Relaxed crystal structures

SrAl2O4 (P63), relaxed in r2SCAN:
{"group": "P6_3", "cell": {"a": 8.905, "c": 8.401}, "sites": [["Sr", "2a", 0, 0, 0], ["Sr", "2b", "1/3", "2/3", 0.0163], ["Sr", "2b", "1/3", "2/3", 0.478], ["Al", "6c", 0.016, 0.3391, 0.3122], ["Al", "6c", 0.0201, 0.3364, 0.7045], ["O", "6c", 0.0935, 0.5514, 0.2397], ["O", "6c", 0.0948, 0.3677, 0.5079], ["O", "6c", 0.1113, 0.231, 0.2202], ["O", "6c", 0.2081, 0.418, 0.8214]]}
